Relaxed surfaces of MgAl2O4 (Fd-3m)

Miller indices refer to the conventional cell with roughly a = 8.1 Å. A slab's termination, or an adsorbate's site, needn't be the most stable one. Unless it was free, the lattice is the bulk crystal's, which may come from another functional.

A (100) slab (24 Al, 12 Mg and 48 O atoms), relaxed in r2SCAN with the first 30 atoms held:
84
Lattice="5.7166 0 0 0 11.4333 0 0 0 26.4468" pbc="T T F"
Mg 2.858 4.287 11.202
Mg 2.858 10.004 11.202
O 1.274 1.429 12.103
O 4.443 1.429 12.103
O 1.274 7.146 12.103
O 4.443 7.146 12.103
Al 0 0 12.213
Al 0 2.858 12.213
Al 0 5.717 12.213
Al 0 8.575 12.213
O 1.274 4.287 12.323
O 4.443 4.287 12.323
O 1.274 10.004 12.323
O 4.443 10.004 12.323
Mg 2.858 1.429 13.223
Mg 2.858 7.146 13.223
O 0 3.014 14.124
O 0 5.561 14.124
O 0 8.73 14.124
O 0 11.278 14.124
Al 1.429 4.287 14.234
Al 4.287 4.287 14.234
Al 1.429 10.004 14.234
Al 4.287 10.004 14.234
O 2.858 3.014 14.344
O 2.858 5.561 14.344
O 2.858 8.73 14.344
O 2.858 11.278 14.344
Mg 0 1.429 15.245
Mg 0 7.146 15.245
O 1.58 10.004 8.016
O 4.137 10.004 8.016
O 1.664 4.287 8.05
O 4.052 4.287 8.05
Mg 0 0.015 8.236
O 1.598 1.334 8.243
O 4.118 1.334 8.243
O 1.599 7.241 8.243
O 4.118 7.241 8.243
Mg 0 8.56 8.236
Al 2.858 2.917 8.277
Al 2.858 5.658 8.278
Al 2.858 8.635 8.343
Al 2.858 11.373 8.343
Mg 0 4.287 8.995
O 2.858 2.679 10.111
O 2.858 5.896 10.111
O 0 0.206 10.245
O 2.858 0.168 10.155
Al 1.416 1.451 10.219
Al 4.301 1.451 10.219
Al 1.416 7.124 10.22
Al 4.301 7.124 10.22
O 0 8.368 10.245
O 2.858 8.407 10.155
O 0 2.741 10.288
O 0 5.834 10.288
O 1.571 4.287 16.197
O 4.146 4.287 16.197
Al 2.858 8.578 16.173
O 1.6 10.004 16.166
O 4.116 10.004 16.166
Al 2.858 11.43 16.173
O 1.6 1.398 16.315
O 4.116 1.398 16.316
Al 2.858 2.888 16.305
Al 2.858 5.687 16.305
O 1.6 7.177 16.315
O 4.116 7.177 16.316
Mg 0 4.287 17.489
Al 1.382 1.448 18.136
Al 4.334 1.448 18.136
Al 1.382 7.127 18.136
Al 4.334 7.126 18.136
Mg 1.342 10.004 18.142
Mg 4.375 10.004 18.141
O 2.858 0.009 18.198
O 2.858 2.53 18.213
O 2.858 6.045 18.213
O 2.858 8.566 18.198
O 0 0.089 18.441
O 0 2.559 18.37
O 0 6.016 18.37
O 0 8.486 18.441
